Relaxed structures: Fm-3m NiO(100) on I-42m Cu2HgSiTe4(001)

2 cells of NiO(100) on 1 of Cu2HgSiTe4(001), with [011] along [100]; the film is strained by +4.4% and +4.2% in the plane and −2.0% along its normal. The learned potential PET-MAD placed the film on the substrate, for up to three pairs of terminations. DFT then relaxed up to 6 Å on each side of the interface, with the rest of the substrate held and the rest of the film rigid, and the same atoms of each slab alone.

The interface (8 Cu, 4 Hg, 36 Ni, 36 O, 4 Si and 16 Te atoms), relaxed in r2SCAN+rVV10:
104
Lattice="6.1213 0 0 0 6.1213 0 0 0 53.76" pbc="T T F"
Cu 3.059 0.046 6.664
Te 4.968 1.529 6.692
Te 1.196 4.625 6.692
Hg 3.053 3.045 8.19
Si 6.12 6.12 8.355
Te 1.426 1.411 9.916
Te 4.687 4.707 9.908
Cu 3.061 0 11.261
Cu 0 3.061 11.261
Te 4.463 1.659 12.612
Te 1.659 4.463 12.612
Hg 0 0 14.21
Si 3.061 3.061 14.21
Te 1.659 1.659 15.807
Te 4.463 4.463 15.807
Cu 3.061 0 17.158
Cu 0 3.061 17.158
Te 4.719 1.402 18.508
Te 1.402 4.719 18.508
Si 0 0 20.106
Hg 3.061 3.061 20.106
Te 1.402 1.402 21.704
Te 4.719 4.719 21.704
Cu 3.061 0 23.055
Cu 0 3.061 23.055
Te 4.466 1.661 24.445
Te 1.662 4.453 24.446
Si 3.063 3.055 26.079
Hg 0 6.115 26.051
Te 1.757 1.545 27.676
Te 4.367 4.567 27.677
Cu 0.003 3.061 28.646
Ni 1.588 1.514 30.619
O 0.027 3.052 30.637
Ni 4.579 4.587 30.619
Ni 4.58 1.477 30.671
O 3.082 3.049 30.698
Ni 1.587 4.614 30.667
O 0.02 6.111 30.651
O 3.084 6.11 30.704
O 1.542 1.529 32.666
O 4.627 1.537 32.676
Ni 0.022 3.055 32.667
Ni 3.084 3.056 32.674
O 1.54 4.585 32.676
O 4.626 4.585 32.666
Ni 0.024 6.117 32.655
Ni 3.083 6.116 32.683
O 0.024 0.002 34.702
O 3.085 0.002 34.705
Ni 1.552 1.532 34.695
Ni 4.617 1.532 34.701
O 0.024 3.062 34.701
O 3.084 3.063 34.705
Ni 1.551 4.593 34.7
Ni 4.617 4.593 34.695
Ni 0.024 0.008 36.724
Ni 3.085 0.008 36.724
O 1.554 1.539 36.724
O 4.615 1.539 36.724
Ni 0.024 3.069 36.724
Ni 3.085 3.069 36.724
O 1.554 4.599 36.724
O 4.615 4.599 36.724
O 0.024 0.014 38.758
O 3.085 0.014 38.758
Ni 1.554 1.544 38.758
Ni 4.615 1.544 38.758
O 0.024 3.074 38.758
O 3.085 3.074 38.758
Ni 1.554 4.605 38.758
Ni 4.615 4.605 38.758
Ni 0.024 0.019 40.792
Ni 3.085 0.019 40.792
O 1.554 1.549 40.792
O 4.615 1.549 40.792
Ni 0.024 3.08 40.792
Ni 3.085 3.08 40.792
O 1.554 4.61 40.792
O 4.615 4.61 40.792
O 0.023 0.019 42.84
O 3.084 0.019 42.84
O 0.024 3.078 42.84
O 3.084 3.078 42.84
Ni 1.553 1.549 42.853
Ni 4.614 1.549 42.853
Ni 1.553 4.61 42.854
Ni 4.614 4.61 42.854
Ni 0.021 0.019 44.915
Ni 3.082 0.019 44.915
O 1.552 1.549 44.896
O 4.612 1.549 44.896
Ni 0.021 3.08 44.915
Ni 3.081 3.08 44.915
O 1.552 4.61 44.898
O 4.613 4.61 44.898
O 0.022 0.018 46.988
O 3.083 0.018 46.988
Ni 1.552 1.547 46.964
Ni 4.612 1.547 46.964
O 0.022 3.077 46.989
O 3.083 3.077 46.989
Ni 1.552 4.609 46.964
Ni 4.612 4.609 46.964

The strained slab of Fm-3m NiO(100) alone (36 Ni and 36 O atoms), relaxed in r2SCAN+rVV10:
72
Lattice="6.1213 0 0 0 6.1213 0 0 0 30.24" pbc="T T F"
Ni 1.554 1.51 7.024
Ni 4.615 1.51 7.024
O 0.024 3.049 7.006
O 3.085 3.048 7.006
Ni 1.555 4.57 7.023
Ni 4.615 4.571 7.024
O 0.025 6.109 7.006
O 3.084 6.109 7.006
O 1.555 1.527 9.029
O 4.616 1.528 9.03
Ni 0.025 3.053 9.015
Ni 3.085 3.053 9.015
O 1.555 4.588 9.029
O 4.615 4.588 9.029
Ni 0.025 6.114 9.015
Ni 3.085 6.114 9.015
Ni 1.555 1.526 11.055
Ni 4.616 1.526 11.055
O 0.025 3.056 11.056
O 3.086 3.056 11.056
Ni 1.555 4.587 11.054
Ni 4.616 4.587 11.055
O 0.025 6.117 11.056
O 3.086 6.117 11.056
O 1.556 1.527 13.087
O 4.617 1.527 13.087
Ni 0.026 3.057 13.087
Ni 3.086 3.057 13.087
O 1.556 4.588 13.087
O 4.617 4.588 13.087
Ni 0.026 6.118 13.087
Ni 3.086 6.118 13.087
O 0.026 0.002 15.121
O 3.086 0.002 15.121
Ni 1.556 1.532 15.121
Ni 4.617 1.532 15.121
O 0.026 3.063 15.121
O 3.086 3.063 15.121
Ni 1.556 4.593 15.121
Ni 4.617 4.593 15.121
Ni 0.026 0.007 17.155
Ni 3.086 0.007 17.155
O 1.556 1.538 17.155
O 4.617 1.538 17.155
Ni 0.026 3.068 17.155
Ni 3.086 3.068 17.155
O 1.556 4.598 17.155
O 4.617 4.598 17.155
O 0.025 0.008 19.203
O 3.086 0.008 19.203
Ni 1.555 1.538 19.216
Ni 4.615 1.538 19.216
O 0.025 3.067 19.203
O 3.086 3.067 19.203
Ni 1.555 4.598 19.217
Ni 4.615 4.598 19.217
Ni 0.023 0.007 21.278
Ni 3.083 0.007 21.278
O 1.553 1.538 21.259
O 4.614 1.538 21.259
Ni 0.022 3.068 21.278
Ni 3.083 3.068 21.278
O 1.554 4.598 21.261
O 4.614 4.598 21.261
Ni 1.553 1.536 23.327
Ni 4.614 1.536 23.327
Ni 1.553 4.598 23.327
Ni 4.614 4.598 23.327
O 0.023 0.006 23.351
O 3.084 0.006 23.351
O 0.024 3.066 23.352
O 3.084 3.066 23.352
